Relaxed structures: Fm-3m Cs2TeBr6(111) on Fd-3m Si(111)

1 cell of Cs2TeBr6(111) on 4 of Si(111), with [01-1] along [10-1]; the film is strained by −0.1% and −0.1% in the plane and +0.3% along its normal. The learned potential PET-MAD placed the film on the substrate, for up to three pairs of terminations. DFT then relaxed up to 6 Å on each side of the interface, with the rest of the substrate held and the rest of the film rigid, and the same atoms of each slab alone.

The interface (18 Br, 6 Cs, 4 H, 64 Si and 3 Te atoms), relaxed in r2SCAN+rVV10:
95
Lattice="7.6806 0 0 -3.8403 6.6516 0 0 0 57.6" pbc="T T F"
H 0.012 0.006 6.85
H 3.852 0.006 6.85
H -1.909 3.332 6.85
H 1.932 3.332 6.85
Si 0.009 0.004 8.344
Si 3.849 0.004 8.344
Si -1.912 3.33 8.344
Si 1.929 3.33 8.344
Si 1.928 1.111 9.1
Si 5.768 1.111 9.1
Si 0.008 4.437 9.1
Si 3.848 4.437 9.1
Si 1.929 1.112 11.449
Si 5.77 1.112 11.449
Si 0.009 4.438 11.449
Si 3.85 4.438 11.449
Si 0.01 2.22 12.229
Si 3.85 2.22 12.229
Si -1.911 5.546 12.229
Si 1.93 5.546 12.229
Si 0 2.217 14.575
Si 3.84 2.217 14.575
Si -1.92 5.543 14.575
Si 1.92 5.543 14.575
Si 0 0 15.359
Si 3.84 0 15.359
Si -1.92 3.326 15.359
Si 1.92 3.326 15.359
Si 0 0 17.711
Si 3.84 0 17.711
Si -1.92 3.326 17.711
Si 1.92 3.326 17.711
Si 1.92 1.109 18.495
Si 5.76 1.109 18.495
Si 0 4.434 18.495
Si 3.84 4.434 18.495
Si 1.92 1.109 20.846
Si 5.76 1.109 20.846
Si 0 4.434 20.846
Si 3.84 4.434 20.846
Si 0 2.217 21.63
Si 3.84 2.217 21.63
Si -1.92 5.543 21.63
Si 1.92 5.543 21.63
Si 0 2.217 23.982
Si 3.84 2.217 23.982
Si -1.92 5.543 23.982
Si 1.92 5.543 23.982
Si 0 0 24.766
Si 3.84 0 24.766
Si -1.92 3.326 24.766
Si 1.92 3.326 24.766
Si 3.838 0.01 27.121
Si 1.923 3.323 27.125
Si 5.753 3.323 27.125
Si 3.838 6.65 27.121
Si 1.912 1.106 27.915
Si 5.763 1.105 27.915
Si -0.003 4.439 27.897
Si 3.838 4.44 27.923
Si 2.011 1.163 30.271
Si 5.66 1.163 30.272
Si 3.837 4.3 30.29
Si -0.004 4.413 30.267
Si -1.952 5.557 30.916
Si 1.943 5.556 30.916
Si -0.005 2.168 30.958
Si 3.835 2.192 31.36
Br -0.007 2.292 33.251
Br -2.016 5.636 33.263
Br 2.016 5.623 33.263
Cs 3.874 2.742 34.921
Te 0.002 5.3 35.612
Br -1.925 5.03 37.3
Br 1.951 5.024 37.272
Br 3.856 1.686 38.139
Cs 0.019 1.824 38.108
Br 1.927 3.13 41.081
Br 5.783 3.119 41.084
Cs 0.021 6.454 41.086
Br 3.873 6.461 41.08
Te 0.02 2.019 42.657
Br 1.937 0.921 44.234
Br 5.793 0.908 44.232
Br 0.008 4.227 44.233
Cs 3.859 4.236 44.229
Cs 0.019 2.022 47.37
Br 3.861 2.038 47.411
Br -1.92 5.336 47.414
Br 1.956 5.334 47.409
Te 3.859 4.237 49.019
Cs 0.022 6.46 50.4
Br 1.922 3.12 50.547
Br 3.855 6.47 50.547
Br 5.789 3.124 50.558

The strained slab of Fm-3m Cs2TeBr6(111) alone (18 Br, 6 Cs and 3 Te atoms), relaxed in r2SCAN+rVV10:
27
Lattice="7.6806 0 0 -3.8403 6.6516 0 0 0 30.24" pbc="T T F"
Br 1.921 0.948 7.243
Br 5.794 0.953 7.242
Br 0.02 4.249 7.238
Cs 3.861 4.266 7.411
Te 0.019 6.483 8.768
Cs 0.019 2.048 10.407
Br 3.856 2.031 10.385
Br -1.887 5.378 10.382
Br 1.927 5.383 10.382
Br 5.781 3.147 13.547
Br 1.924 3.158 13.544
Cs 0.018 6.482 13.548
Br 3.871 6.489 13.543
Te 0.018 2.046 15.12
Br 1.934 0.949 16.697
Br 5.79 0.935 16.694
Br 0.005 4.255 16.696
Cs 3.856 4.264 16.692
Cs 0.016 2.05 19.833
Br 3.859 2.066 19.874
Br -1.923 5.363 19.876
Br 1.953 5.362 19.871
Te 3.856 4.265 21.482
Cs 0.019 6.488 22.862
Br 1.919 3.147 23.009
Br 5.786 3.152 23.02
Br 3.852 6.497 23.01
